Relaxed point defects in Lu3Ga5O12 (Ia-3d)

Each is one defect in a periodic cell, named by the atoms that it adds and removes. Nearby atoms may have rearranged, and its site needn't be the most stable one. Unless it was free, the lattice is the bulk crystal's, which may come from another functional.

One interstitial Ni atom (Ga20Lu12NiO48, charge +3, atomic moments summing to 2.8 μB), loosely relaxed in r2SCAN:
81
Lattice="6.0858 6.0858 -6.0858 6.0858 6.0858 6.0858 6.0858 -6.0858 -6.0858" pbc="T T T"
O 11.808 0.758 -10.225
Ga 11.063 -0.92 -9.785
O 13.416 2.365 -8.808
O 9.39 1.262 -8.508
Ni 11.152 1.253 -8.46
Ga 12.342 3.266 -7.62
O 8.434 3.376 -7.307
O 7.929 -0.311 -6.806
O 11.517 1.812 -6.65
O 6.783 -4.232 -6.393
O 12.903 4.318 -6.323
Ga 9.167 -1.505 -6.142
Ga 9.148 4.574 -6.093
Lu 15.148 4.577 -6.111
Lu 9.066 1.527 -6.03
O 6.8 1.827 -5.827
O 10.365 -0.271 -5.445
O 7.917 5.782 -5.384
O 14.004 6.456 -5.384
O 8.464 -2.68 -4.894
O 14.479 2.678 -4.893
O 9.85 3.348 -4.89
Lu 6.128 -2.938 -4.624
Ga 6.199 2.89 -4.537
Lu 12.178 3.057 -4.529
O 6.386 -0.681 -4.26
O 12.473 0.715 -4.271
O 11.862 5.384 -4.257
O 8.762 1.233 -3.768
O 15.416 4.808 -3.767
O 9.494 7.326 -3.736
O 4.879 2.372 -3.371
O 13.352 8.464 -3.38
O 7.284 3.772 -3.339
Lu 4.543 0.035 -3.059
Ga 7.592 0.011 -3.053
Ga 10.694 6.101 -3.051
Lu 13.711 6.074 -3.056
Lu 10.624 0.005 -3.05
Ga 9.156 3.045 -3.029
Ga 15.138 2.984 -3.04
Lu 7.757 6.105 -3.032
O 4.898 -2.476 -2.724
O 10.949 2.305 -2.714
O 13.346 3.717 -2.727
O 9.495 4.876 -2.364
O 8.769 -1.203 -2.337
O 2.695 1.202 -2.33
O 5.693 5.499 -1.978
O 6.397 0.697 -1.83
O 11.866 6.811 -1.842
Lu 12.188 9.112 -1.573
Lu 6.124 2.941 -1.497
Ga 12.144 3.034 -1.528
O 3.768 3.365 -1.254
O 8.459 2.701 -1.224
O 9.876 8.865 -1.192
O 4.277 -0.332 -0.715
O 7.914 6.41 -0.727
O 10.379 0.292 -0.646
O 11.473 4.271 -0.355
Ga 6.08 0.049 0.038
Lu 3.066 1.543 0.002
Ga 9.165 1.53 0.018
Lu 9.159 4.568 -0.03
Ga 6.131 6.055 0.038
Ga 12.167 6.073 -0.045
Ga 9.149 7.615 -0.026
O 5.368 1.841 0.338
O 6.771 4.252 0.26
O 10.359 6.428 0.677
O 11.491 10.463 0.664
O 9.836 2.761 1.211
Ga 6.068 3.076 1.499
O 8.803 4.913 2.32
O 4.877 3.793 2.696
Ga 3.089 3.076 3.013
Ga 9.05 3.125 2.993
Ga 7.587 6.096 3.027
O 6.407 5.357 4.251
Ga 6.162 6.139 5.987

One interstitial Al atom (AlGa20Lu12O48, charge +3), loosely relaxed in r2SCAN:
81
Lattice="6.0858 6.0858 -6.0858 6.0858 6.0858 6.0858 6.0858 -6.0858 -6.0858" pbc="T T T"
O 11.835 0.709 -10.441
Ga 10.634 -0.188 -9.405
O 13.204 2.237 -8.714
O 9.71 1.252 -8.509
Al 11.474 1.751 -8.059
O 11.83 -0.158 -7.994
Ga 12.814 3.954 -8.039
O 8.463 3.301 -7.319
O 7.925 -0.299 -6.785
O 6.775 -4.272 -6.482
O 11.435 1.831 -6.331
O 12.889 4.327 -6.304
Ga 9.126 -1.535 -6.098
Ga 9.157 4.545 -6.134
Lu 9.098 1.521 -5.997
Lu 15.217 4.543 -6.032
Ga 12.157 6.123 -5.993
O 6.79 1.808 -5.689
O 10.332 -0.351 -5.36
O 7.923 5.737 -5.431
O 14.017 6.449 -5.344
O 8.41 -2.756 -4.874
O 14.501 2.672 -4.872
O 9.783 3.391 -4.849
Lu 6.059 -3.08 -4.727
Lu 12.154 3.043 -4.618
Ga 6.074 3.045 -4.54
O 6.351 -0.774 -4.199
O 12.497 0.669 -4.205
O 11.848 5.4 -4.209
O 15.446 4.797 -3.784
O 8.847 1.225 -3.74
O 9.432 7.271 -3.742
O 4.858 2.327 -3.352
O 13.375 8.431 -3.365
O 7.228 3.775 -3.291
Ga 7.569 0.141 -3.163
Lu 10.687 0.016 -3.056
Lu 4.513 0.101 -3.083
Lu 7.667 6.013 -3.098
Ga 15.16 2.993 -3.034
Ga 9.149 3.074 -3.024
Ga 10.653 6.09 -3.01
Lu 13.66 6.08 -3.037
O 10.95 2.33 -2.744
O 13.385 3.757 -2.733
O 5.004 -2.608 -2.614
O 8.449 -1.351 -2.372
O 2.695 1.205 -2.318
O 9.464 4.872 -2.326
O 6.403 0.65 -1.834
O 11.842 6.823 -1.818
Ga 12.166 3.045 -1.584
Lu 6.096 2.904 -1.493
Lu 12.174 9.118 -1.494
O 8.426 2.693 -1.232
O 3.782 3.399 -1.242
O 9.766 8.828 -1.248
O 10.302 0.258 -0.764
O 4.287 -0.339 -0.736
O 7.91 6.363 -0.672
O 11.484 4.261 -0.368
Lu 3.03 1.495 -0.029
Ga 9.144 1.508 -0.026
Lu 9.135 4.561 -0.029
Ga 12.15 6.085 -0.021
Ga 9.105 7.596 -0.025
Ga 6.103 6.07 0.093
O 6.726 4.236 0.26
O 5.356 1.819 0.363
O 11.45 10.342 0.366
O 10.349 6.42 0.679
O 9.835 2.728 1.194
Ga 6.074 3.058 1.527
O 8.856 4.869 2.363
O 4.858 3.769 2.729
Ga 3.126 2.977 2.973
Ga 9.076 3.056 2.996
Ga 7.622 6.051 3.067
O 6.423 5.327 4.248
Ga 6.106 6.061 6.015

One interstitial Al atom (AlGa20Lu12O48, charge +1), loosely relaxed in r2SCAN:
81
Lattice="6.0858 6.0858 -6.0858 6.0858 6.0858 6.0858 6.0858 -6.0858 -6.0858" pbc="T T T"
O 11.858 0.713 -10.392
Ga 10.631 -0.233 -9.422
O 10.941 3.274 -8.735
O 13.205 2.217 -8.63
O 9.658 1.126 -8.497
Al 11.462 1.684 -8.057
Ga 12.631 4.052 -8.061
O 11.815 -0.252 -7.982
O 8.454 3.29 -7.314
O 7.923 -0.305 -6.834
O 6.797 -4.232 -6.436
O 11.396 1.782 -6.324
O 12.932 4.285 -6.258
Ga 9.096 -1.526 -6.088
Ga 9.165 4.534 -6.146
Lu 15.222 4.546 -6.097
Lu 9.052 1.49 -5.951
O 6.769 1.868 -5.771
O 7.952 5.749 -5.434
O 14.026 6.462 -5.371
O 10.316 -0.367 -5.337
O 14.481 2.652 -4.871
O 9.763 3.368 -4.851
O 8.41 -2.729 -4.838
Lu 6.075 -2.979 -4.656
Ga 6.076 3.042 -4.559
Lu 12.154 3.03 -4.628
O 6.361 -0.605 -4.431
O 12.522 0.664 -4.206
O 11.838 5.416 -4.247
O 15.431 4.768 -3.817
O 8.726 1.173 -3.703
O 9.419 7.308 -3.728
O 4.84 2.36 -3.377
O 13.404 8.4 -3.374
O 7.222 3.792 -3.315
Lu 4.615 0.112 -3.098
Lu 7.667 6.046 -3.076
Lu 13.675 6.069 -3.056
Ga 7.533 -0.106 -3.022
Lu 10.651 0.016 -3.017
Ga 9.102 3.025 -3.032
Ga 15.142 2.979 -3.047
Ga 10.642 6.094 -3.049
Ga 9.195 9.117 -3.049
O 10.923 2.311 -2.746
O 13.357 3.731 -2.738
O 9.459 4.871 -2.361
O 8.948 -1.231 -2.317
O 2.724 1.198 -2.307
O 11.843 6.821 -1.865
O 6.439 0.876 -1.799
Ga 12.136 3.022 -1.573
Lu 6.082 2.984 -1.504
Lu 12.181 9.143 -1.512
O 8.436 2.751 -1.219
O 3.75 3.405 -1.236
O 9.812 8.78 -1.215
O 4.308 -0.365 -0.758
O 10.368 0.338 -0.685
O 7.881 6.338 -0.679
O 11.447 4.252 -0.395
Ga 12.131 6.125 -0.085
Ga 6.107 0.043 0.029
Lu 3.05 1.509 -0.008
Ga 9.142 1.539 -0.035
Lu 9.155 4.573 -0.021
Ga 9.06 7.587 -0.032
Ga 6.085 6.05 0.122
O 6.739 4.231 0.293
O 5.333 1.819 0.36
O 11.459 10.375 0.369
O 10.311 6.433 0.656
O 9.827 2.745 1.178
Ga 6.092 3.015 1.521
O 8.89 4.872 2.382
O 4.917 3.711 2.725
Ga 9.084 3.022 2.999
Ga 7.646 6.049 3.066
O 6.437 5.353 4.264
Ga 6.124 6.099 6.044

One interstitial Al atom (AlGa20Lu12O48, charge +2, atomic moments summing to 0.8 μB), loosely relaxed in r2SCAN:
81
Lattice="6.0858 6.0858 -6.0858 6.0858 6.0858 6.0858 6.0858 -6.0858 -6.0858" pbc="T T T"
O 11.849 0.722 -10.405
Ga 10.634 -0.217 -9.415
O 13.218 2.25 -8.664
O 10.989 3.347 -8.74
O 9.673 1.175 -8.502
Al 11.465 1.714 -8.065
O 11.824 -0.204 -7.988
Ga 12.722 4.015 -8.048
O 8.456 3.296 -7.316
O 7.924 -0.3 -6.808
O 6.783 -4.257 -6.458
O 11.414 1.806 -6.332
O 12.927 4.303 -6.275
Ga 9.107 -1.532 -6.094
Ga 9.162 4.541 -6.142
Lu 15.221 4.542 -6.061
Lu 9.079 1.51 -5.981
Ga 12.178 6.122 -6.024
O 6.777 1.842 -5.735
O 7.938 5.744 -5.431
O 14.021 6.457 -5.354
O 10.319 -0.362 -5.348
O 8.407 -2.748 -4.86
O 14.491 2.656 -4.869
O 9.783 3.386 -4.853
Lu 6.061 -3.032 -4.691
Lu 12.153 3.031 -4.62
Ga 6.077 3.043 -4.548
O 6.366 -0.674 -4.328
O 12.495 0.662 -4.201
O 11.845 5.407 -4.23
O 15.437 4.778 -3.8
O 8.79 1.216 -3.734
O 9.427 7.289 -3.734
O 4.851 2.338 -3.363
O 13.385 8.418 -3.367
O 7.228 3.788 -3.304
Ga 7.561 0.047 -3.1
Lu 4.566 0.095 -3.083
Lu 7.67 6.029 -3.084
Ga 9.193 9.086 -3.078
Lu 10.651 -0.004 -3.028
Ga 15.15 2.982 -3.039
Ga 9.133 3.056 -3.031
Ga 10.652 6.092 -3.03
Lu 13.669 6.076 -3.043
O 10.935 2.315 -2.741
O 13.371 3.742 -2.734
O 8.712 -1.272 -2.348
O 2.71 1.196 -2.312
O 9.464 4.873 -2.342
O 6.432 0.779 -1.814
O 11.843 6.822 -1.841
Ga 12.151 3.03 -1.579
Lu 6.093 2.946 -1.501
Lu 12.177 9.128 -1.499
O 8.429 2.722 -1.23
O 3.766 3.4 -1.239
O 9.793 8.806 -1.228
O 4.301 -0.352 -0.747
O 10.334 0.292 -0.721
O 7.896 6.352 -0.675
O 11.469 4.257 -0.38
Ga 12.144 6.105 -0.05
Lu 3.039 1.501 -0.018
Ga 9.139 1.522 -0.035
Lu 9.146 4.566 -0.025
Ga 9.086 7.59 -0.027
Ga 6.091 6.06 0.11
O 6.731 4.234 0.277
O 5.347 1.818 0.359
O 11.456 10.365 0.377
O 10.332 6.424 0.668
O 9.826 2.734 1.178
Ga 6.079 3.039 1.526
O 8.868 4.871 2.37
O 4.881 3.738 2.73
Ga 9.083 3.034 2.996
Ga 7.626 6.049 3.065
O 6.424 5.336 4.256
Ga 6.116 6.079 6.03
